Relaxed structures from a DFT study of the hcp Ru(0001) / one sheet of h-BN / hcp Ru(0001) junction

They can include metastable forms and reference structures, such as a clean host or a free molecule. Learned potentials proposed many of the starting structures, and made any amorphous part.

The stack (B16N16Ru129), relaxed in r2SCAN+rVV10 under constraints:
161
Lattice="9.8631 0 0 -4.9315 8.5417 0 0 0 37" pbc="T T F"
Ru 5.69 0.219 6.5
Ru 3.035 0.876 6.5
Ru 0.379 1.533 6.5
Ru 7.587 2.19 6.5
Ru 4.932 2.847 6.5
Ru 2.276 3.504 6.5
Ru -0.379 4.161 6.5
Ru 6.828 4.818 6.5
Ru 4.173 5.475 6.5
Ru 1.517 6.133 6.5
Ru -1.138 6.79 6.5
Ru -3.793 7.447 6.5
Ru 3.414 8.104 6.5
Ru 0 0 8.61
Ru 7.208 0.657 8.61
Ru 4.552 1.314 8.61
Ru 1.897 1.971 8.61
Ru -0.759 2.628 8.61
Ru 6.449 3.285 8.61
Ru 3.793 3.942 8.61
Ru 1.138 4.599 8.61
Ru -1.517 5.256 8.61
Ru 5.69 5.913 8.61
Ru 3.035 6.571 8.61
Ru 0.379 7.228 8.61
Ru -2.276 7.885 8.61
Ru 5.689 0.222 10.716
Ru 3.031 0.884 10.725
Ru 0.38 1.532 10.713
Ru 7.582 2.188 10.717
Ru 4.919 2.851 10.717
Ru 2.268 3.501 10.723
Ru -0.376 4.163 10.716
Ru 6.84 4.815 10.711
Ru 4.172 5.468 10.709
Ru 1.509 6.121 10.713
Ru -1.134 6.796 10.724
Ru -3.794 7.447 10.728
Ru 3.416 8.102 10.726
Ru 7.2 0.652 12.845
Ru 1.869 2.018 12.845
Ru -0.77 2.622 12.845
Ru 6.457 3.288 12.849
Ru 3.739 3.933 12.824
Ru 1.167 4.568 12.847
Ru 5.724 5.883 12.818
Ru 3.016 6.556 12.812
Ru -2.27 7.872 12.836
Ru 4.925 8.525 12.842
Ru 4.572 1.324 12.858
Ru -1.498 5.279 12.853
Ru 0.382 7.24 12.85
Ru 3.02 0.92 14.833
Ru 4.224 5.462 14.802
Ru 5.701 0.208 14.87
Ru 0.27 1.493 14.883
Ru 7.52 2.217 14.868
Ru 4.879 2.904 14.888
Ru -0.41 4.163 14.855
Ru 6.929 4.78 14.852
Ru 1.509 6.13 14.875
Ru -1.113 6.843 14.942
Ru -3.773 7.386 14.872
Ru 3.432 8.044 14.898
B 1.365 0.415 16.853
N 2.646 1.11 16.982
B 2.632 2.556 17.036
B 3.888 4.731 17.028
N 2.573 5.426 17
N 0.122 1.159 17.148
N 3.899 3.266 17.092
N -3.561 7.51 17.066
N 3.784 7.594 17.095
B 3.887 0.383 17.187
B -2.302 6.757 17.243
B 5.038 6.837 17.182
B 2.533 6.865 17.201
N -1.049 7.464 17.241
B 8.707 0.474 17.297
N 1.389 3.253 17.253
B 1.37 4.689 17.32
B 0.157 2.554 17.487
N 5.021 5.464 17.627
B 5.032 2.572 17.672
N 1.372 7.527 17.71
N 4.992 1.13 17.783
N 7.515 1.13 17.842
N -1.055 3.228 17.944
N -2.309 5.442 17.897
N 0.218 5.352 17.882
B 0.115 6.824 17.932
B 6.262 0.405 17.98
N 6.257 3.304 17.991
B 6.251 4.768 18.019
B 7.523 2.557 18.097
B -1.054 4.683 18.096
Ru 7.05 0.927 20.122
Ru 4.253 1.543 20.101
Ru -0.998 2.936 20.147
Ru 0.819 4.963 20.125
Ru -1.907 5.612 20.127
Ru 5.307 6.175 20.123
Ru 9.618 0.265 20.183
Ru 1.628 2.25 20.156
Ru 6.101 3.531 20.152
Ru 3.442 4.22 20.17
Ru 2.74 6.844 20.182
Ru 0.05 7.491 20.168
Ru -2.596 8.194 20.181
Ru 5.41 0.515 22.202
Ru 2.741 1.167 22.168
Ru 0.093 1.822 22.191
Ru 7.294 2.483 22.192
Ru 4.609 3.124 22.177
Ru 1.968 3.801 22.176
Ru -0.688 4.46 22.188
Ru 6.504 5.106 22.185
Ru 3.858 5.757 22.182
Ru 1.209 6.434 22.205
Ru -1.431 7.086 22.189
Ru -4.1 7.722 22.182
Ru 3.128 8.384 22.211
Ru 9.569 0.287 24.317
Ru 6.915 0.952 24.309
Ru 4.253 1.598 24.311
Ru 1.6 2.262 24.315
Ru -1.06 2.923 24.311
Ru 6.143 3.572 24.31
Ru 3.487 4.226 24.314
Ru 0.829 4.889 24.308
Ru -1.825 5.546 24.306
Ru 5.388 6.193 24.314
Ru 2.734 6.856 24.32
Ru 0.079 7.525 24.317
Ru -2.577 8.173 24.316
Ru 5.387 0.508 26.423
Ru 2.732 1.165 26.423
Ru 0.076 1.823 26.423
Ru 7.284 2.48 26.423
Ru 4.629 3.137 26.423
Ru 1.973 3.794 26.423
Ru -0.682 4.451 26.423
Ru 6.525 5.108 26.423
Ru 3.87 5.765 26.423
Ru 1.214 6.422 26.423
Ru -1.441 7.079 26.423
Ru -4.097 7.736 26.423
Ru 3.111 8.393 26.423
Ru 9.56 0.289 28.533
Ru 6.905 0.946 28.533
Ru 4.249 1.603 28.533
Ru 1.594 2.261 28.533
Ru -1.062 2.918 28.533
Ru 6.146 3.575 28.533
Ru 3.49 4.232 28.533
Ru 0.835 4.889 28.533
Ru -1.82 5.546 28.533
Ru 5.387 6.203 28.533
Ru 2.732 6.86 28.533
Ru 0.076 7.517 28.533
Ru -2.579 8.174 28.533

One of the parted halves (B16N16Ru65), relaxed in r2SCAN+rVV10 with the first 26 atoms held:
97
Lattice="9.8631 0 0 -4.9315 8.5417 0 0 0 37" pbc="T T F"
Ru 5.69 0.219 6.5
Ru 3.035 0.876 6.5
Ru 0.379 1.533 6.5
Ru 7.587 2.19 6.5
Ru 4.932 2.847 6.5
Ru 2.276 3.504 6.5
Ru -0.379 4.161 6.5
Ru 6.828 4.818 6.5
Ru 4.173 5.475 6.5
Ru 1.517 6.133 6.5
Ru -1.138 6.79 6.5
Ru -3.793 7.447 6.5
Ru 3.414 8.104 6.5
Ru 0 0 8.61
Ru 7.208 0.657 8.61
Ru 4.552 1.314 8.61
Ru 1.897 1.971 8.61
Ru -0.759 2.628 8.61
Ru 6.449 3.285 8.61
Ru 3.793 3.942 8.61
Ru 1.138 4.599 8.61
Ru -1.517 5.256 8.61
Ru 5.69 5.913 8.61
Ru 3.035 6.571 8.61
Ru 0.379 7.228 8.61
Ru -2.276 7.885 8.61
Ru 5.69 0.207 10.711
Ru 3.022 0.878 10.711
Ru 0.381 1.539 10.721
Ru 7.594 2.187 10.721
Ru 4.938 2.853 10.71
Ru 2.271 3.512 10.722
Ru -0.381 4.16 10.729
Ru 6.831 4.81 10.721
Ru 4.173 5.477 10.712
Ru 1.507 6.13 10.721
Ru -1.146 6.781 10.722
Ru -3.799 7.446 10.712
Ru 3.414 8.099 10.712
Ru 7.206 0.652 12.835
Ru 4.551 1.313 12.816
Ru 3.796 3.942 12.835
Ru -2.28 7.884 12.835
Ru 0.006 0.011 12.853
Ru 1.907 1.99 12.855
Ru -0.751 2.617 12.853
Ru 6.46 3.263 12.854
Ru 1.141 4.61 12.853
Ru -1.532 5.251 12.853
Ru 5.696 5.899 12.853
Ru 3.018 6.569 12.853
Ru 0.354 7.225 12.854
Ru 5.654 0.241 14.834
Ru 3.071 0.891 14.836
Ru 4.928 2.804 14.835
Ru 4.187 5.508 14.839
Ru -3.831 7.441 14.839
Ru 3.433 8.072 14.838
Ru 0.473 1.516 14.929
Ru 7.602 2.092 14.926
Ru 2.351 3.565 14.928
Ru -0.38 4.157 14.891
Ru 6.769 4.741 14.927
Ru 1.48 6.218 14.928
Ru -1.23 6.819 14.926
B -0.394 2.682 17.027
B -1.634 4.896 17.029
B 0.903 4.863 17.021
N -0.375 4.147 17.055
N 0.849 1.96 17.304
N 8.205 1.992 17.306
N 2.134 4.112 17.299
N 6.983 4.18 17.308
N -1.599 6.336 17.304
N 0.907 6.301 17.3
B 2.117 2.677 17.431
B 6.971 2.724 17.439
B -0.348 7.039 17.433
B 0.848 0.571 17.681
B 8.24 0.586 17.682
B 3.334 4.844 17.677
B 5.781 4.875 17.684
B -2.833 7.009 17.683
B 2.111 6.993 17.676
B 3.329 0.582 17.908
B 5.793 0.594 17.909
N 3.304 2.01 17.91
N 5.799 2.029 17.915
B 4.55 2.721 17.908
N 4.56 4.144 17.873
N 3.323 6.261 17.878
N 5.809 6.29 17.885
B 4.557 6.993 17.946
N -2.841 8.421 17.874
N -0.363 8.401 17.912
N 2.089 8.415 17.872
N 4.54 8.429 17.883

One of the parted halves (Ru65), relaxed in r2SCAN+rVV10 with the first 26 atoms held:
65
Lattice="9.8631 0 0 -4.9315 8.5417 0 0 0 37" pbc="T T F"
Ru 5.695 0.219 26.511
Ru 3.039 0.876 26.511
Ru 0.384 1.533 26.511
Ru 7.591 2.19 26.511
Ru 4.936 2.848 26.511
Ru 2.28 3.505 26.511
Ru -0.375 4.162 26.511
Ru 6.833 4.819 26.511
Ru 4.177 5.476 26.511
Ru 1.522 6.133 26.511
Ru -1.134 6.79 26.511
Ru -3.789 7.447 26.511
Ru 3.419 8.104 26.511
Ru 1.522 0.438 28.621
Ru 8.729 1.095 28.621
Ru 6.074 1.752 28.621
Ru 3.419 2.409 28.621
Ru 0.763 3.067 28.621
Ru -1.892 3.724 28.621
Ru 5.315 4.381 28.621
Ru 2.66 5.038 28.621
Ru 0.004 5.695 28.621
Ru -2.651 6.352 28.621
Ru 4.557 7.009 28.621
Ru 1.901 7.666 28.621
Ru -0.754 8.323 28.621
Ru 1.522 0.439 20.244
Ru 8.729 1.1 20.244
Ru 6.074 1.753 20.244
Ru 3.418 2.413 20.244
Ru 0.763 3.068 20.244
Ru -1.893 3.726 20.244
Ru 5.315 4.382 20.244
Ru 2.659 5.04 20.244
Ru 0.004 5.696 20.245
Ru -2.65 6.355 20.244
Ru 4.555 7.01 20.245
Ru 1.902 7.668 20.244
Ru -0.756 8.326 20.245
Ru 5.695 0.22 22.272
Ru 3.039 0.877 22.271
Ru 0.384 1.534 22.272
Ru 7.592 2.192 22.271
Ru 4.936 2.848 22.271
Ru 2.281 3.506 22.272
Ru -0.375 4.162 22.271
Ru 6.832 4.819 22.272
Ru 4.178 5.477 22.271
Ru 1.522 6.134 22.272
Ru -1.133 6.791 22.271
Ru -3.789 7.448 22.271
Ru 3.419 8.105 22.271
Ru 1.519 0.438 24.399
Ru 8.727 1.096 24.399
Ru 6.071 1.752 24.399
Ru 3.416 2.41 24.399
Ru 0.76 3.067 24.4
Ru -1.895 3.724 24.399
Ru 5.312 4.381 24.399
Ru 2.657 5.038 24.399
Ru 0.002 5.695 24.4
Ru -2.654 6.352 24.399
Ru 4.554 7.009 24.399
Ru 1.899 7.666 24.399
Ru -0.757 8.323 24.399
